Relaxed structures from a DFT study of an adatom of Cl on free-standing monolayer InSe

They can include metastable forms and reference structures, such as a clean host or a free molecule. Learned potentials proposed many of the starting structures, and made any amorphous part.

A slab (ClIn72Se72, net moment 1 μB), relaxed in rev-vdW-DF2:
145
Lattice="24.2958 0 0 -12.1479 21.0408 0 0 0 21" pbc="T T F"
Se -2.051 5.942 6.418
Se 2.051 5.942 6.417
Se 4.113 2.296 6.505
Se 20.183 2.296 6.506
Se 0 2.375 6.507
Se 0 9.399 6.546
Se 8.118 2.336 6.591
Se 12.148 2.338 6.605
Se 16.178 2.336 6.591
Se 6.084 5.846 6.584
Se 10.129 5.847 6.599
Se 14.167 5.847 6.599
Se 18.212 5.846 6.585
Se -4.068 9.383 6.569
Se 4.069 9.383 6.569
Se 8.107 9.361 6.599
Se 12.148 9.357 6.611
Se 16.189 9.361 6.599
Se -6.084 12.876 6.607
Se -2.031 12.885 6.586
Se 2.031 12.885 6.586
Se 6.084 12.876 6.607
Se 10.132 12.87 6.625
Se 14.164 12.869 6.625
Se -4.057 16.376 6.612
Se 0 16.377 6.607
Se 4.057 16.376 6.612
Se -10.122 19.886 6.637
Se -6.076 19.875 6.64
Se -2.021 19.871 6.603
Se 2.022 19.871 6.603
Se 6.076 19.875 6.641
Se 10.123 19.887 6.639
Se -8.116 16.381 6.652
Se 8.116 16.381 6.653
Se 12.148 16.387 6.667
In 2.077 3.586 7.647
In 22.219 3.585 7.648
In -4.04 7.033 7.83
In 0 7.021 7.753
In 4.041 7.033 7.83
In 4.035 0.01 7.902
In 8.111 0.007 7.896
In 12.148 0 7.896
In 16.185 0.006 7.897
In 20.261 0.011 7.903
In 6.076 3.496 7.856
In 10.127 3.511 7.893
In 14.169 3.511 7.893
In 18.22 3.496 7.857
In 8.103 7.019 7.881
In 12.148 7.017 7.895
In 16.193 7.019 7.881
In -6.083 10.534 7.886
In -2.032 10.539 7.853
In 2.032 10.539 7.853
In 6.083 10.534 7.886
In 10.126 10.526 7.903
In 14.17 10.526 7.903
In -4.053 14.037 7.896
In 0 14.035 7.884
In 4.054 14.037 7.896
In 8.104 14.031 7.916
In 12.148 14.037 7.928
In 16.192 14.031 7.916
In -6.072 17.536 7.923
In -2.027 17.538 7.9
In 2.027 17.538 7.9
In 6.073 17.536 7.924
In -10.126 17.576 7.942
In 10.127 17.576 7.943
In 0.001 0.089 8.033
In 2.178 3.561 10.446
In 22.118 3.561 10.446
Se 0 1.916 10.611
In -4.02 6.994 10.645
In 0 6.984 10.568
In 4.02 6.994 10.645
In 4.012 0.011 10.72
In 8.105 -0.001 10.7
In 16.191 -0.001 10.7
In 20.284 0.011 10.722
In 6.073 3.49 10.669
In 10.122 3.506 10.699
In 14.174 3.506 10.699
In 18.223 3.49 10.67
In 8.095 7.01 10.686
In 12.148 7.009 10.702
In 16.201 7.01 10.686
In -6.067 10.506 10.692
In -2.023 10.513 10.658
In 2.023 10.513 10.658
In 6.067 10.506 10.693
In 10.121 10.511 10.711
In 14.175 10.511 10.711
In -4.046 14.022 10.704
In 0 14.021 10.691
In 4.047 14.022 10.704
In 8.092 14.008 10.72
In 12.148 14.008 10.736
In 16.204 14.008 10.72
In -6.075 17.529 10.727
In -2.026 17.531 10.708
In 2.026 17.531 10.708
In 6.075 17.529 10.728
In 0 21.036 10.704
In 10.146 17.526 10.752
In 14.15 17.527 10.752
Se -1.977 5.783 11.9
Se 1.977 5.782 11.9
Se 6.048 5.837 11.941
Se 18.248 5.837 11.941
Se 0 9.298 11.906
Se 8.088 2.342 11.984
Se 12.148 2.338 11.989
Se 16.207 2.342 11.985
Se 4.001 2.371 11.962
Se 20.295 2.371 11.963
Se 10.116 5.844 11.987
Se 14.18 5.844 11.987
Se -4.029 9.319 11.953
Se 4.029 9.319 11.953
Se 8.088 9.339 11.988
Se 12.148 9.342 11.997
Se 16.208 9.339 11.988
Se -6.059 12.835 11.996
Se -2.018 12.835 11.975
Se 2.018 12.835 11.975
Se 6.059 12.835 11.997
Se 10.117 12.841 12.015
Se 14.179 12.841 12.014
Se -8.093 16.341 12.006
Se 8.093 16.341 12.007
Se -4.043 16.356 12.004
Se 0 16.354 11.989
Se 4.043 16.356 12.005
Se -6.075 19.888 11.983
Se -2.023 19.87 11.997
Se 2.023 19.87 11.998
Se 6.074 19.888 11.984
Se 12.148 16.34 12.05
Se -9.901 19.728 12.26
Se 9.901 19.727 12.261
In 0 0.043 12.446
Cl 0 1.062 14.583

A slab (ClIn72Se72, charge -1), relaxed in rev-vdW-DF2:
145
Lattice="24.2958 0 0 -12.1479 21.0408 0 0 0 21" pbc="T T F"
Se 4.042 2.333 6.412
Se 8.09 2.34 6.396
Se 12.147 2.339 6.388
Se 16.205 2.344 6.391
Se 20.255 2.338 6.405
Se -2.022 5.837 6.409
Se 2.021 5.835 6.408
Se 6.072 5.836 6.395
Se 10.123 5.844 6.387
Se 14.175 5.846 6.389
Se 18.224 5.84 6.398
Se -0.002 9.349 6.397
Se 4.046 9.348 6.386
Se -4.048 9.351 6.396
Se 8.099 9.35 6.386
Se 12.15 9.352 6.387
Se 16.199 9.352 6.396
Se -6.074 12.86 6.395
Se -2.028 12.857 6.399
Se 2.022 12.856 6.391
Se 6.074 12.859 6.379
Se 10.132 12.862 6.388
Se 14.169 12.863 6.397
Se -8.104 16.372 6.409
Se -4.053 16.365 6.398
Se -0.004 16.365 6.392
Se 4.048 16.365 6.382
Se 8.107 16.372 6.392
Se 12.152 16.373 6.404
Se -6.084 19.874 6.409
Se -2.029 19.871 6.388
Se 2.024 19.872 6.381
Se 6.083 19.876 6.393
Se 0.001 2.211 6.482
Se -10.234 19.937 6.485
Se 10.239 19.939 6.476
In 8.089 -0.001 7.682
In 16.206 -0.001 7.67
In -1.965 3.465 7.664
In 1.965 3.464 7.667
In 6.054 3.496 7.694
In 10.118 3.504 7.677
In 14.178 3.504 7.675
In 18.242 3.496 7.69
In -4.043 7.007 7.686
In 0 7.006 7.693
In 4.044 7.006 7.68
In 8.093 7.01 7.675
In 12.148 7.014 7.675
In 16.203 7.011 7.682
In -6.071 10.523 7.684
In -2.024 10.517 7.688
In 2.024 10.516 7.681
In 6.071 10.522 7.669
In 10.124 10.527 7.672
In 14.173 10.527 7.68
In -8.102 14.036 7.685
In -4.053 14.03 7.688
In -0.001 14.027 7.682
In 4.052 14.029 7.671
In 8.102 14.036 7.668
In 12.148 14.05 7.688
In -6.081 17.538 7.694
In -2.029 17.536 7.682
In 2.027 17.536 7.673
In 6.08 17.538 7.673
In -10.13 17.607 7.666
In 10.131 17.607 7.653
In -8.165 21.011 7.669
In -0.001 21.037 7.671
In 8.165 21.011 7.653
In 0 0.002 8.407
In 4.031 0.017 10.479
In 8.099 -0.002 10.485
In 20.262 0.016 10.462
In 2.031 3.484 10.476
In 6.062 3.5 10.5
In 10.12 3.505 10.482
In 14.177 3.505 10.481
In 18.235 3.499 10.496
In 22.267 3.482 10.474
In -4.048 7.015 10.489
In 0 7.004 10.498
In 4.048 7.016 10.484
In 8.095 7.012 10.481
In 12.148 7.014 10.48
In 16.201 7.011 10.487
In -6.071 10.522 10.49
In -2.024 10.517 10.495
In 2.024 10.517 10.488
In 6.071 10.523 10.475
In 10.124 10.526 10.478
In 14.172 10.525 10.486
In -8.097 14.028 10.488
In -4.052 14.03 10.495
In 0 14.028 10.487
In 4.052 14.03 10.478
In 8.096 14.028 10.471
In 12.148 14.042 10.494
In -6.082 17.539 10.499
In -2.028 17.535 10.489
In 2.028 17.535 10.479
In 6.082 17.539 10.479
In 10.145 17.539 10.462
In 14.148 17.543 10.476
In 0 21.037 10.477
In 4.049 21.038 10.473
Se 4.05 2.339 11.806
Se 8.103 2.338 11.777
Se 12.149 2.337 11.766
Se 16.194 2.335 11.772
Se 20.247 2.334 11.798
Se -2.037 5.847 11.77
Se 2.039 5.85 11.769
Se 6.076 5.85 11.776
Se 10.124 5.846 11.769
Se 14.17 5.844 11.771
Se 18.22 5.845 11.78
Se -4.052 9.355 11.782
Se 0.002 9.353 11.782
Se 4.054 9.357 11.773
Se 8.098 9.353 11.763
Se 12.146 9.351 11.77
Se 16.196 9.351 11.773
Se -6.073 12.855 11.782
Se -2.023 12.859 11.778
Se 2.028 12.86 11.771
Se 6.072 12.856 11.766
Se 10.119 12.857 11.769
Se 14.172 12.857 11.778
Se -8.103 16.353 11.771
Se -4.047 16.366 11.782
Se 0.003 16.367 11.771
Se 4.05 16.365 11.767
Se 8.099 16.352 11.754
Se 12.144 16.366 11.799
Se -6.063 19.882 11.771
Se -2.018 19.873 11.774
Se 2.022 19.872 11.767
Se 6.064 19.879 11.755
Se 0.001 2.624 11.986
Se -9.874 19.728 11.99
Se 9.875 19.728 11.97
In 0.001 -0.001 12.198
Cl 12.137 21.035 14.621
